Relaxed crystal structures

Tl4SnTe3 (I4/mcm), relaxed in r2SCAN:
{"group": "I4/mcm", "cell": {"a": 8.905, "c": 13.226}, "sites": [["Sn", "4c", 0, 0, 0], ["Tl", "16l", 0.1456, 0.6456, 0.1595], ["Te", "4a", 0, 0, 0.25], ["Te", "8h", 0.3327, 0.8327, 0]]}

Tl5Te2I (I4/mcm), relaxed in r2SCAN:
{"group": "I4/mcm", "cell": {"a": 9.163, "c": 13.71}, "sites": [["Tl", "4c", 0, 0, 0], ["Tl", "16l", 0.1441, 0.6441, 0.146], ["I", "4a", 0, 0, 0.25], ["Te", "8h", 0.3401, 0.8401, 0]]}

Tl4HgTe3 (I4/mcm), relaxed in r2SCAN:
{"group": "I4/mcm", "cell": {"a": 9.024, "c": 12.401}, "sites": [["Hg", "4c", 0, 0, 0], ["Tl", "16l", 0.1468, 0.6468, 0.1582], ["Te", "4a", 0, 0, 0.25], ["Te", "8h", 0.339, 0.839, 0]]}

Tl4CdTe3 (I4/mcm), relaxed in r2SCAN:
{"group": "I4/mcm", "cell": {"a": 8.86, "c": 12.827}, "sites": [["Cd", "4c", 0, 0, 0], ["Tl", "16l", 0.1453, 0.6453, 0.1601], ["Te", "4a", 0, 0, 0.25], ["Te", "8h", 0.3337, 0.8337, 0]]}

Tl2BiTe (I4/mcm), relaxed in r2SCAN:
{"group": "I4/mcm", "cell": {"a": 8.825, "c": 13.455}, "sites": [["Bi", "4c", 0, 0, 0], ["Tl", "16l", 0.1469, 0.6469, 0.1618], ["Bi", "4a", 0, 0, 0.25], ["Te", "8h", 0.3326, 0.8326, 0]]}

AuTl5Te2 (I4/mcm), no spin, relaxed in r2SCAN:
{"group": "I4/mcm", "cell": {"a": 9.05, "c": 12.443}, "sites": [["Tl", "4c", 0, 0, 0], ["Tl", "16l", 0.1505, 0.6505, 0.1586], ["Au", "4a", 0, 0, 0.25], ["Te", "8h", 0.3444, 0.8444, 0]]}

HgTl2Te (I4/mcm), no spin, relaxed in r2SCAN:
{"group": "I4/mcm", "cell": {"a": 9.22, "c": 12.506}, "sites": [["Hg", "4c", 0, 0, 0], ["Tl", "16l", 0.1478, 0.6478, 0.1492], ["Hg", "4a", 0, 0, 0.25], ["Te", "8h", 0.3484, 0.8484, 0]]}

AuTl5S2 (I4/mcm), relaxed in r2SCAN:
{"group": "I4/mcm", "cell": {"a": 8.353, "c": 12.426}, "sites": [["Tl", "4c", 0, 0, 0], ["Tl", "16l", 0.1522, 0.6522, 0.1472], ["Au", "4a", 0, 0, 0.25], ["S", "8h", 0.3419, 0.8419, 0]]}

Tl4SnTeS2 (I4/mcm), no spin, relaxed in r2SCAN:
{"group": "I4/mcm", "cell": {"a": 8.329, "c": 13.418}, "sites": [["Sn", "4c", 0, 0, 0], ["Tl", "16l", 0.1428, 0.6428, 0.1462], ["Te", "4a", 0, 0, 0.25], ["S", "8h", 0.321, 0.821, 0]]}

Tl4GeTe3 (I4/mcm), no spin, relaxed in r2SCAN:
{"group": "I4/mcm", "cell": {"a": 8.757, "c": 13.095}, "sites": [["Ge", "4c", 0, 0, 0], ["Tl", "16l", 0.1449, 0.6449, 0.1601], ["Te", "4a", 0, 0, 0.25], ["Te", "8h", 0.3306, 0.8306, 0]]}

Tl4PbTe3 (I4/mcm), relaxed in r2SCAN:
{"group": "I4/mcm", "cell": {"a": 8.957, "c": 13.319}, "sites": [["Pb", "4c", 0, 0, 0], ["Tl", "16l", 0.1461, 0.6461, 0.1592], ["Te", "4a", 0, 0, 0.25], ["Te", "8h", 0.3341, 0.8341, 0]]}
